Relaxed structures from a DFT study of a Si vacancy near the interface of SiO2 on Si0.75Ge0.25(001) strained to Si

They can include metastable forms and reference structures, such as a clean host or a free molecule. Learned potentials proposed many of the starting structures, and made any amorphous part.

A periodic cell (Ge20H6O69Si112), relaxed in HSE06:
207
Lattice="10.8886 0 0 0 10.8886 0 0.5327 0.1803 30.2467" pbc="T T T"
O 8.41 2.618 0.228
H 2.162 2.812 0.442
Si 3.666 9.461 0.548
Si 6.543 6.578 0.707
Si 7.481 1.369 0.788
Si 1.432 1.583 0.787
Si 9.39 3.808 0.841
Si 4.509 4.089 0.861
Si 2.742 5.423 1.735
Si 5.237 8.129 1.878
Si 2.76 0.131 2.046
Si 8.139 5.425 2.018
Si 10.502 8.763 1.99
Si 5.856 2.616 2.119
Si 8.615 10.579 2.091
Si 10.852 2.645 2.211
Si 9.56 6.919 3.218
Si 6.84 9.435 3.212
Si 1.54 4.059 3.271
Si 4.009 6.701 3.285
Si 4.219 1.419 3.36
Si 1.372 9.606 3.359
Si 6.958 4.083 3.537
Si 9.558 1.278 3.557
Ge 0.084 5.454 4.589
Si 2.749 8.156 4.648
Si 2.841 2.762 4.734
Si 8.188 8.152 4.685
Ge 5.527 10.828 4.682
Ge 5.449 5.464 4.756
Si 8.287 2.723 4.869
Ge 0.099 10.878 4.902
Si 9.671 4.101 6.133
Ge 1.418 6.822 6.101
Si 4.124 9.473 6.076
Si 9.534 9.475 6.147
Ge 6.871 1.339 6.167
Ge 1.52 1.408 6.2
Si 4.136 4.081 6.172
Ge 6.891 6.811 6.16
Si 5.498 2.727 7.526
Si 10.995 2.762 7.547
Si 8.284 5.416 7.504
Si 2.791 5.451 7.519
Si 5.489 8.187 7.509
Si 10.92 8.151 7.506
Si 2.844 10.845 7.516
Si 8.246 10.86 7.546
Si 1.44 9.495 8.845
Si 4.15 1.366 8.868
Si 9.601 1.379 8.877
Si 1.477 4.078 8.904
Si 6.92 4.055 8.861
Si 4.143 6.828 8.881
Si 9.599 6.788 8.877
Si 6.866 9.518 8.888
Ge 5.532 5.424 10.24
Si 8.245 8.152 10.211
Ge 10.965 10.86 10.249
Si 2.847 2.732 10.257
Si 8.265 2.736 10.27
Ge 10.963 5.413 10.268
Si 2.801 8.194 10.255
Ge 5.494 10.905 10.266
Si 9.564 9.473 11.612
Ge 1.494 1.361 11.655
Ge 6.866 1.41 11.694
Si 4.191 4.06 11.667
Si 9.614 4.058 11.682
Ge 1.478 6.795 11.67
Ge 6.926 6.814 11.672
Si 4.119 9.56 11.661
Si 11 2.712 13.018
Si 2.887 5.426 13.042
Si 10.9 8.115 12.991
Si 5.512 8.228 12.969
Si 8.204 10.815 12.97
Si 5.506 2.781 13.141
Si 8.293 5.422 13.072
Si 2.821 10.898 13.113
Si 9.584 1.284 14.234
Si 4.236 6.881 14.35
Si 1.385 9.437 14.305
Si 1.522 4.049 14.365
Si 6.844 9.517 14.397
Si 4.151 1.413 14.53
Si 6.944 4.13 14.484
Si 9.605 6.799 14.466
Si 10.864 10.753 15.581
Si 8.344 2.645 15.673
Si 2.778 8.156 15.676
Ge 11.06 5.406 15.767
Ge 5.744 5.745 15.822
Si 8.224 8.207 15.777
Si 2.994 2.976 15.898
Ge 5.55 10.913 15.875
O 1.024 0.858 16.348
Si 10.047 3.617 16.942
Si 4.176 4.598 17.045
Si 7.268 1.162 17.127
Si 1.784 6.564 17.079
Si 3.933 9.607 17.072
Si 9.37 9.745 17.059
Si 0.791 2.025 17.443
O 2.295 2.638 17.397
Ge 6.906 7.177 17.492
O 2.993 5.596 17.61
O 8.335 10.902 17.619
H 3.004 10.534 17.772
O 4.985 3.971 18.311
H 9.602 4.008 18.291
O 6.772 2.017 18.427
O 1.066 7.205 18.389
O 9.956 8.952 18.372
Si 5.31 8.57 18.601
O 0.353 1.315 18.823
Si 6.281 3.411 19.083
O 7.509 4.478 19.134
Si 10.603 7.668 19.125
O 9.564 6.413 19.167
Si 7.987 6.023 19.371
O 5.907 9.859 19.447
O 4.732 7.545 19.754
Si 10.932 1.258 20.395
O 5.798 3.137 20.585
O 11.029 8.141 20.61
O 9.333 1.175 20.701
Si 5.631 10.412 20.947
O 4.653 0.801 21.022
O 7.758 6.312 20.968
O 0.697 10.77 20.963
O 0.662 2.584 21.051
O 3.251 2.956 21.351
Si 4.564 7.678 21.362
Si 4.726 2.348 21.488
Si 10.923 9.425 21.578
O 7.04 10.88 21.558
O 3.061 7.23 21.738
Si 8.595 0.243 21.812
O 1.597 4.947 21.786
O 4.912 9.21 21.771
O 9.345 9.701 21.833
Si 1.786 3.327 21.928
O 5.547 6.707 22.184
Si 7.035 6.143 22.411
Si 2.392 6.068 22.636
O 6.986 4.6 22.914
O 5.295 2.508 22.996
O 0.77 9.127 22.973
O 8.773 0.961 23.237
O 1.558 2.806 23.438
O 3.55 5.252 23.419
O 7.725 7.027 23.587
O 1.477 6.741 23.773
Si 6.253 3.493 23.851
H 1.951 3.268 24.18
Si 0.695 8.084 24.196
O 10.079 7.649 24.484
Si 8.226 1.26 24.711
O 7.302 2.583 24.668
Si 8.613 7.217 24.925
O 5.356 4.26 24.961
Si 4.012 5.142 24.951
O 7.38 10.858 25.235
H 3.297 10.326 25.29
O 1.313 8.762 25.512
O 9.522 1.564 25.625
O 4.295 6.599 25.565
O 2.789 4.409 25.714
O 8.648 5.779 25.694
O 8.094 8.393 25.931
O 5.614 8.854 25.909
Si 7.031 9.596 26.186
Si 2.461 9.621 26.265
O 0.83 2.932 26.557
Si 4.689 7.738 26.63
Si 10.246 2.304 26.858
Si 2.111 3.787 27.04
O 3.368 8.537 27.108
O 9.304 3.588 27.225
Si 8.989 5.181 27.158
O 1.802 10.733 27.237
O 3.216 2.821 27.716
O 10.238 6.028 27.728
O 6.937 10.192 27.697
O 5.391 4.3 27.757
O 5.463 6.964 27.859
O 10.469 1.127 27.967
O 5.48 1.551 28.006
O 1.729 4.976 28.064
O 7.696 5.474 28.09
Si 4.7 2.93 28.322
Si 6.132 5.584 28.372
Si 0.831 0.204 28.482
Si 6.169 0.267 28.754
Si 0.509 5.731 28.823
O 11.333 9.662 29.147
O 1.001 7.113 29.472
O 5.032 10.3 29.532
O 1.577 1.073 29.602
O 7.269 0.852 29.767
H 7.741 7.393 29.788
O 4.694 3.221 29.9
O 10.767 4.699 29.887
O 6.036 5.547 30.084
Si 1.21 8.587 30.132
O 2.83 8.905 30.215

A periodic cell (Ge20H6O69Si112, charge -1, net moment 1 μB), relaxed in HSE06:
207
Lattice="10.8886 0 0 0 10.8886 0 0.5327 0.1803 30.2467" pbc="T T T"
O 2.295 8.672 0.031
O 8.396 2.614 0.234
H 2.087 2.85 0.44
Si 3.678 9.446 0.569
Si 4.574 3.97 0.677
Si 7.467 1.351 0.765
Si 1.42 1.587 0.801
Si 9.367 3.82 0.852
Si 7.42 7.513 0.86
Si 5.364 8.181 1.804
Si 8.165 5.536 1.927
Si 2.765 0.139 2.047
Si 2.956 5.167 1.976
Si 10.427 8.77 1.974
Si 5.854 2.603 2.102
Si 8.588 10.537 2.072
Si 10.806 2.62 2.216
Si 4.107 6.798 3.239
Si 9.584 6.893 3.223
Si 6.79 9.495 3.23
Si 1.439 4.02 3.35
Si 1.353 9.606 3.323
Si 4.226 1.425 3.366
Si 6.985 4.146 3.429
Si 9.498 1.275 3.547
Si 2.772 8.198 4.615
Si 8.183 8.171 4.637
Si 2.847 2.759 4.742
Ge 0.088 5.513 4.656
Ge 5.472 5.466 4.712
Ge 5.549 10.888 4.734
Si 8.272 2.784 4.826
Ge 10.97 10.885 4.867
Si 9.658 4.123 6.137
Ge 6.895 6.84 6.132
Ge 1.473 6.862 6.109
Si 4.129 9.506 6.074
Si 9.524 9.483 6.122
Ge 1.495 1.408 6.187
Ge 6.885 1.416 6.179
Si 4.142 4.112 6.151
Si 5.496 2.775 7.532
Si 10.984 2.776 7.538
Si 8.272 5.443 7.498
Si 2.815 5.476 7.521
Si 5.492 8.205 7.496
Si 10.926 8.178 7.487
Si 2.833 10.862 7.509
Si 8.252 10.889 7.525
Si 1.431 9.517 8.843
Si 4.144 1.393 8.852
Si 9.6 1.393 8.875
Si 1.478 4.098 8.885
Si 6.914 4.093 8.869
Si 9.602 6.814 8.859
Si 4.157 6.851 8.885
Si 6.869 9.544 8.867
Si 2.843 2.753 10.246
Si 2.798 8.214 10.246
Si 8.248 8.179 10.195
Ge 5.49 10.926 10.248
Si 8.26 2.755 10.261
Ge 10.961 5.431 10.251
Ge 5.534 5.453 10.254
Ge 10.96 10.878 10.251
Ge 1.493 1.381 11.649
Si 9.56 9.49 11.61
Si 4.117 9.582 11.649
Ge 6.86 1.426 11.685
Si 4.186 4.079 11.662
Si 9.613 4.077 11.671
Ge 1.474 6.81 11.659
Ge 6.934 6.843 11.669
Si 10.995 2.73 13.01
Si 2.879 5.442 13.037
Si 10.896 8.129 12.985
Si 5.509 8.25 12.961
Si 8.197 10.831 12.966
Si 5.498 2.795 13.134
Si 8.293 5.44 13.064
Si 2.819 10.916 13.105
Si 9.581 1.301 14.228
Si 4.231 6.899 14.339
Si 1.382 9.452 14.296
Si 1.515 4.063 14.362
Si 6.836 9.534 14.394
Si 4.145 1.427 14.528
Si 6.94 4.144 14.472
Si 9.603 6.812 14.461
Si 10.857 10.763 15.574
Si 8.336 2.658 15.666
Si 2.772 8.169 15.669
Ge 11.053 5.417 15.766
Ge 5.736 5.755 15.809
Si 8.215 8.215 15.77
Si 2.98 2.985 15.897
Ge 5.541 10.924 15.874
O 1.016 0.859 16.357
Si 10.038 3.626 16.938
Si 4.168 4.609 17.033
Si 9.362 9.752 17.049
Si 7.262 1.171 17.119
Si 1.778 6.576 17.071
Si 3.929 9.612 17.073
Si 0.777 2.031 17.444
O 2.28 2.647 17.398
Ge 6.901 7.178 17.484
O 2.989 5.61 17.604
O 8.331 10.913 17.612
H 3.002 10.533 17.783
O 4.981 3.982 18.297
H 9.595 4.014 18.288
O 6.766 2.024 18.421
O 1.059 7.214 18.383
O 9.947 8.958 18.363
Si 5.309 8.568 18.596
O 11.216 1.323 18.823
Si 6.269 3.416 19.076
O 7.498 4.481 19.137
Si 10.593 7.674 19.117
O 9.555 6.419 19.16
Si 7.979 6.026 19.371
O 5.903 9.857 19.445
O 4.739 7.538 19.75
Si 10.905 1.262 20.396
O 5.771 3.133 20.57
O 11.019 8.145 20.602
O 9.307 1.179 20.711
Si 5.613 10.411 20.942
O 4.628 0.795 21.003
O 0.632 2.591 21.044
O 7.755 6.312 20.968
O 0.67 10.773 20.963
O 3.222 2.951 21.323
Si 4.563 7.667 21.358
Si 4.697 2.344 21.471
Si 10.898 9.424 21.575
O 7.014 10.891 21.56
O 3.057 7.22 21.718
Si 8.573 0.239 21.819
O 1.568 4.952 21.761
O 4.9 9.204 21.764
O 9.316 9.692 21.809
Si 1.764 3.333 21.915
O 5.546 6.7 22.183
Si 7.032 6.124 22.413
Si 2.376 6.063 22.617
O 6.978 4.57 22.881
O 5.263 2.501 22.976
O 0.735 9.127 22.973
O 8.758 0.927 23.254
O 1.543 2.809 23.422
O 3.521 5.219 23.384
O 7.723 6.985 23.598
Si 6.232 3.479 23.831
O 1.474 6.749 23.753
H 1.928 3.267 24.172
Si 0.678 8.079 24.196
O 10.071 7.616 24.48
O 7.265 2.552 24.646
Si 8.185 1.226 24.725
O 5.342 4.272 24.919
Si 3.981 5.126 24.923
Si 8.609 7.181 24.944
O 7.335 10.823 25.234
H 3.294 10.3 25.28
O 4.222 6.599 25.505
O 1.293 8.768 25.506
O 9.468 1.534 25.649
O 2.766 4.369 25.675
O 8.652 5.754 25.72
O 8.091 8.374 25.921
O 5.601 8.799 25.912
Si 7.008 9.555 26.196
Si 2.456 9.609 26.265
O 0.78 2.926 26.507
Si 4.655 7.684 26.62
Si 10.215 2.285 26.866
Si 2.071 3.76 27.005
O 3.346 8.51 27.098
O 9.277 3.562 27.248
Si 8.929 5.152 27.205
O 1.816 10.736 27.229
O 3.139 2.753 27.672
O 5.326 4.181 27.661
O 6.932 10.142 27.704
O 10.168 6.005 27.803
O 5.388 6.856 27.81
O 5.427 1.45 27.893
O 10.481 1.109 27.965
O 1.692 4.969 28.009
O 7.603 5.4 28.074
Si 4.646 2.825 28.25
Si 6.028 5.468 28.378
Si 0.844 0.187 28.484
Si 6.138 0.235 28.731
Si 11.38 5.699 28.837
O 11.367 9.624 29.111
O 1.022 7.062 29.511
O 4.995 10.289 29.518
O 1.565 1.046 29.626
H 7.758 7.423 29.645
O 7.224 0.886 29.724
O 4.631 2.992 29.85
O 10.83 4.625 29.899
O 5.774 5.321 29.968
Si 1.2 8.565 30.147

A periodic cell (Ge20H6O69Si112, charge -2), relaxed in HSE06:
207
Lattice="10.8886 0 0 0 10.8886 0 0.5327 0.1803 30.2467" pbc="T T T"
O 8.403 2.615 0.242
H 2.083 2.85 0.452
Si 3.667 9.447 0.569
Si 4.476 4.05 0.721
Si 7.451 1.372 0.785
Si 1.41 1.595 0.818
Si 9.375 3.82 0.859
Si 7.407 7.506 0.928
Si 2.74 5.349 1.739
Si 5.326 8.162 1.823
Si 8.169 5.519 1.949
Si 10.434 8.753 1.981
Si 2.761 0.139 2.051
Si 5.813 2.641 2.08
Si 8.584 10.544 2.068
Si 10.827 2.651 2.239
Si 4.048 6.715 3.186
Si 9.603 6.875 3.226
Si 6.793 9.477 3.212
Si 1.528 4.057 3.296
Si 1.363 9.589 3.324
Si 4.23 1.427 3.367
Si 6.972 4.136 3.439
Si 9.503 1.283 3.537
Ge 0.122 5.477 4.634
Si 2.795 8.169 4.59
Si 8.189 8.158 4.625
Si 2.843 2.761 4.732
Ge 5.454 5.479 4.696
Ge 5.553 10.877 4.722
Si 8.274 2.78 4.827
Ge 0.085 10.883 4.856
Si 4.152 4.104 6.142
Si 9.672 4.117 6.127
Ge 6.896 6.825 6.121
Ge 1.478 6.853 6.094
Si 4.133 9.49 6.06
Si 9.528 9.476 6.109
Ge 1.508 1.401 6.178
Ge 6.885 1.407 6.173
Si 5.501 2.768 7.527
Si 10.991 2.764 7.53
Si 8.282 5.436 7.487
Si 2.82 5.469 7.51
Si 5.5 8.197 7.486
Si 10.932 8.169 7.475
Si 2.838 10.845 7.498
Si 8.256 10.88 7.516
Si 4.147 1.382 8.842
Si 9.608 6.808 8.85
Si 1.437 9.505 8.836
Si 9.606 1.384 8.866
Si 1.484 4.09 8.875
Si 6.923 4.085 8.859
Si 4.162 6.844 8.875
Si 6.875 9.535 8.859
Si 2.848 2.745 10.237
Ge 5.542 5.446 10.243
Ge 10.967 5.425 10.243
Si 2.804 8.204 10.24
Si 8.254 8.172 10.188
Ge 5.495 10.918 10.24
Ge 10.966 10.869 10.243
Si 8.267 2.748 10.254
Ge 1.497 1.374 11.641
Si 9.565 9.483 11.605
Si 4.122 9.575 11.643
Ge 6.866 1.419 11.678
Si 4.192 4.072 11.653
Si 9.619 4.071 11.664
Ge 1.48 6.802 11.654
Ge 6.938 6.837 11.662
Si 11.001 2.724 13.004
Si 2.885 5.433 13.031
Si 10.901 8.122 12.981
Si 5.513 8.244 12.956
Si 8.204 10.825 12.961
Si 5.503 2.789 13.128
Si 8.298 5.434 13.058
Si 2.823 10.91 13.099
Si 9.587 1.296 14.225
Si 4.234 6.894 14.334
Si 1.385 9.448 14.292
Si 1.52 4.057 14.357
Si 6.84 9.528 14.388
Si 4.148 1.423 14.522
Si 6.945 4.139 14.466
Si 9.606 6.806 14.457
Si 10.86 10.757 15.571
Si 8.34 2.653 15.661
Si 2.774 8.164 15.666
Ge 11.057 5.412 15.762
Ge 5.739 5.75 15.804
Si 8.216 8.208 15.767
Si 2.984 2.98 15.892
Ge 5.546 10.92 15.868
O 1.014 0.843 16.375
Si 10.042 3.621 16.934
Si 4.17 4.605 17.027
Si 9.362 9.745 17.042
Si 7.266 1.167 17.114
Si 1.781 6.57 17.069
Si 3.933 9.608 17.066
Si 0.781 2.028 17.446
O 2.284 2.641 17.396
Ge 6.899 7.175 17.483
O 2.992 5.605 17.605
O 8.335 10.908 17.613
H 3.008 10.528 17.782
O 4.983 3.977 18.294
H 9.6 4.009 18.286
O 6.772 2.021 18.419
O 1.061 7.206 18.385
O 9.951 8.955 18.36
Si 5.308 8.567 18.592
O 0.338 1.336 18.836
Si 6.273 3.413 19.071
O 7.501 4.479 19.137
Si 10.595 7.672 19.115
O 9.556 6.418 19.163
Si 7.977 6.027 19.37
O 5.901 9.856 19.445
O 4.729 7.544 19.749
Si 10.908 1.267 20.406
O 5.775 3.13 20.566
O 11.02 8.146 20.599
O 9.308 1.185 20.714
Si 5.61 10.414 20.939
O 4.624 0.798 21
O 7.753 6.311 20.968
O 0.667 10.774 20.97
O 0.634 2.591 21.067
O 3.224 2.957 21.317
Si 4.557 7.672 21.357
Si 4.698 2.347 21.468
Si 10.891 9.423 21.576
O 7.011 10.898 21.555
O 3.052 7.225 21.724
Si 8.569 0.242 21.818
O 1.571 4.955 21.772
O 4.896 9.21 21.763
O 9.308 9.692 21.798
Si 1.772 3.337 21.927
O 5.542 6.705 22.177
Si 7.028 6.13 22.414
Si 2.376 6.069 22.629
O 6.97 4.576 22.882
O 5.261 2.504 22.973
O 0.717 9.125 22.977
O 8.757 0.924 23.254
O 1.569 2.811 23.434
O 3.525 5.233 23.394
O 7.718 6.996 23.593
Si 6.227 3.483 23.834
O 1.466 6.754 23.757
H 1.937 3.276 24.19
Si 0.666 8.08 24.208
O 10.06 7.611 24.488
O 7.266 2.555 24.637
Si 8.184 1.226 24.727
O 5.335 4.269 24.921
Si 3.976 5.127 24.939
Si 8.594 7.186 24.952
O 7.325 10.826 25.224
H 3.274 10.311 25.297
O 4.222 6.599 25.52
O 1.283 8.774 25.509
O 9.467 1.534 25.645
O 2.752 4.367 25.668
O 8.619 5.756 25.716
O 8.079 8.387 25.919
O 5.59 8.806 25.914
Si 6.994 9.567 26.202
Si 2.441 9.616 26.284
O 0.768 2.932 26.509
Si 4.651 7.69 26.636
Si 10.204 2.29 26.872
Si 2.063 3.763 27.012
O 3.335 8.512 27.099
O 9.251 3.561 27.232
Si 8.912 5.154 27.206
O 1.792 10.735 27.244
O 3.138 2.762 27.665
O 5.312 4.209 27.669
O 6.92 10.17 27.699
O 10.167 5.999 27.768
O 5.394 6.876 27.821
O 5.421 1.48 27.918
O 10.464 1.114 27.966
O 1.683 4.978 28
O 7.596 5.414 28.081
Si 4.635 2.855 28.279
Si 6.021 5.482 28.408
Si 0.824 0.196 28.507
Si 6.133 0.259 28.747
Si 11.368 5.71 28.829
O 11.335 9.643 29.136
O 0.989 7.098 29.452
O 4.999 10.297 29.523
O 1.551 1.071 29.628
O 7.233 0.897 29.728
H 7.847 7.48 29.69
O 4.601 3.044 29.866
O 10.798 4.639 29.879
O 5.781 5.343 29.989
Si 1.193 8.567 30.15
O 2.814 8.895 30.233

A periodic cell (Ge20H6O69Si112, charge +2), relaxed in HSE06:
207
Lattice="10.8886 0 0 0 10.8886 0 0.5327 0.1803 30.2467" pbc="T T T"
O 2.322 8.666 0.016
O 8.414 2.604 0.214
H 2.17 2.816 0.422
Si 3.68 9.46 0.533
Si 6.568 6.562 0.683
Si 7.506 1.338 0.755
Si 1.459 1.57 0.754
Si 9.399 3.787 0.826
Si 4.654 4.032 0.777
Si 5.279 8.142 1.843
Si 2.775 0.127 2.034
Si 8.159 5.416 2.003
Si 10.5 8.776 1.97
Si 5.903 2.57 2.136
Si 3.004 5.181 2.061
Si 8.632 10.56 2.091
Si 10.842 2.583 2.183
Si 9.551 6.931 3.208
Si 6.852 9.435 3.211
Si 4.229 1.407 3.349
Si 1.438 4.005 3.325
Si 4.067 6.803 3.334
Si 1.373 9.622 3.348
Si 6.983 4.077 3.523
Si 9.559 1.254 3.568
Ge 10.939 5.489 4.617
Si 2.878 2.742 4.746
Si 2.725 8.194 4.681
Si 8.192 8.158 4.684
Ge 5.541 10.825 4.685
Ge 5.478 5.421 4.773
Si 8.297 2.71 4.873
Ge 0.106 10.864 4.911
Si 9.653 4.107 6.144
Ge 1.412 6.832 6.117
Si 4.122 9.498 6.087
Ge 6.868 1.345 6.171
Ge 1.497 1.421 6.2
Si 4.121 4.093 6.184
Ge 6.886 6.84 6.163
Si 9.525 9.48 6.154
Si 5.5 2.728 7.54
Si 8.267 5.418 7.512
Si 2.78 5.463 7.536
Si 5.479 8.201 7.522
Si 10.908 8.162 7.518
Si 2.847 10.865 7.527
Si 10.983 2.773 7.563
Si 8.243 10.866 7.557
Si 1.423 9.515 8.847
Si 4.137 1.385 8.88
Si 9.588 1.389 8.888
Si 1.466 4.09 8.915
Si 6.907 4.071 8.873
Si 4.133 6.841 8.89
Si 9.585 6.803 8.883
Si 6.856 9.532 8.895
Si 8.234 8.163 10.225
Si 2.836 2.746 10.275
Si 8.254 2.744 10.286
Ge 5.52 5.439 10.258
Ge 10.947 5.422 10.278
Si 2.79 8.21 10.261
Ge 5.486 10.913 10.284
Ge 10.955 10.872 10.266
Si 9.549 9.487 11.623
Ge 1.482 1.374 11.668
Ge 6.85 1.426 11.706
Si 4.179 4.075 11.68
Si 9.601 4.071 11.694
Ge 1.462 6.812 11.674
Ge 6.915 6.828 11.685
Si 4.102 9.572 11.67
Si 10.988 2.722 13.035
Si 10.886 8.126 13.004
Si 5.501 8.24 12.985
Si 8.188 10.825 12.985
Si 2.871 5.442 13.053
Si 8.282 5.434 13.088
Si 2.809 10.91 13.129
Si 5.492 2.795 13.159
Si 9.565 1.298 14.245
Si 1.374 9.447 14.314
Si 1.51 4.063 14.376
Si 4.223 6.892 14.361
Si 6.829 9.529 14.413
Si 4.14 1.422 14.543
Si 6.932 4.143 14.499
Si 9.593 6.811 14.478
Si 10.852 10.764 15.592
Si 8.332 2.657 15.69
Si 2.769 8.168 15.687
Ge 11.046 5.415 15.783
Ge 5.736 5.76 15.834
Si 8.216 8.22 15.789
Si 2.984 2.988 15.91
Ge 5.534 10.921 15.893
O 1.019 0.887 16.321
Si 10.037 3.624 16.957
Si 7.254 1.172 17.143
Si 4.167 4.609 17.062
Si 1.774 6.577 17.09
Si 3.921 9.613 17.091
Si 9.364 9.756 17.08
Si 0.784 2.028 17.447
O 2.286 2.647 17.402
Ge 6.904 7.184 17.504
O 2.982 5.608 17.611
O 8.322 10.911 17.623
H 2.984 10.54 17.778
O 4.979 3.982 18.318
H 9.592 4.017 18.304
O 6.756 2.025 18.435
O 1.058 7.224 18.39
O 9.945 8.959 18.384
Si 5.306 8.575 18.617
O 0.336 1.29 18.803
Si 6.27 3.419 19.1
O 7.5 4.483 19.134
Si 10.595 7.674 19.139
O 9.561 6.416 19.159
Si 7.99 6.021 19.383
O 5.904 9.864 19.451
O 4.741 7.537 19.759
Si 10.929 1.249 20.385
O 5.788 3.144 20.598
O 11.023 8.139 20.621
O 9.332 1.164 20.695
O 4.659 0.799 21.032
O 0.662 2.586 21.012
O 7.764 6.314 20.974
Si 5.634 10.41 20.959
O 0.703 10.768 20.956
O 3.247 2.948 21.363
Si 4.57 7.67 21.37
Si 4.722 2.344 21.501
Si 10.934 9.429 21.587
O 7.046 10.869 21.567
O 3.064 7.222 21.735
Si 8.6 0.241 21.818
O 1.591 4.943 21.769
O 4.918 9.202 21.776
Si 1.772 3.322 21.912
O 9.36 9.705 21.861
O 5.551 6.697 22.193
Si 7.04 6.133 22.416
Si 2.39 6.056 22.621
O 6.999 4.589 22.915
O 5.297 2.504 23.008
O 0.799 9.129 22.973
O 8.774 0.975 23.237
O 1.515 2.802 23.419
O 3.547 5.233 23.405
O 7.731 7.012 23.596
O 1.485 6.727 23.77
Si 6.261 3.488 23.852
H 1.936 3.246 24.156
Si 0.714 8.077 24.184
O 10.094 7.656 24.475
Si 8.229 1.26 24.71
O 7.3 2.58 24.69
Si 4.018 5.138 24.93
Si 8.636 7.209 24.916
O 5.368 4.268 24.962
O 7.395 10.85 25.242
H 3.324 10.309 25.263
O 1.331 8.745 25.512
O 9.522 1.558 25.637
O 4.289 6.594 25.557
O 2.807 4.402 25.715
O 8.693 5.774 25.699
O 8.111 8.372 25.937
O 5.631 8.84 25.902
Si 2.483 9.612 26.238
Si 7.053 9.576 26.17
O 0.845 2.92 26.558
Si 4.694 7.732 26.61
Si 10.26 2.295 26.853
Si 2.127 3.775 27.025
O 3.387 8.541 27.111
Si 9.02 5.176 27.156
O 1.832 10.734 27.211
O 9.337 3.587 27.25
O 3.224 2.803 27.718
O 5.417 4.268 27.74
O 6.958 10.153 27.698
O 10.25 6.029 27.773
O 5.461 6.944 27.853
O 10.493 1.12 27.975
O 5.498 1.519 27.978
O 1.754 4.957 28.073
O 7.716 5.465 28.089
Si 4.719 2.896 28.277
Si 6.149 5.567 28.318
Si 0.857 0.187 28.447
Si 6.182 0.236 28.724
Si 0.537 5.708 28.83
O 11.377 9.632 29.114
O 1.053 7.06 29.542
O 5.034 10.288 29.519
O 1.609 1.027 29.597
O 7.265 0.827 29.763
H 7.748 7.371 29.755
O 4.729 3.179 29.873
O 10.822 4.671 29.914
O 6.045 5.51 30.068
Si 1.228 8.573 30.117
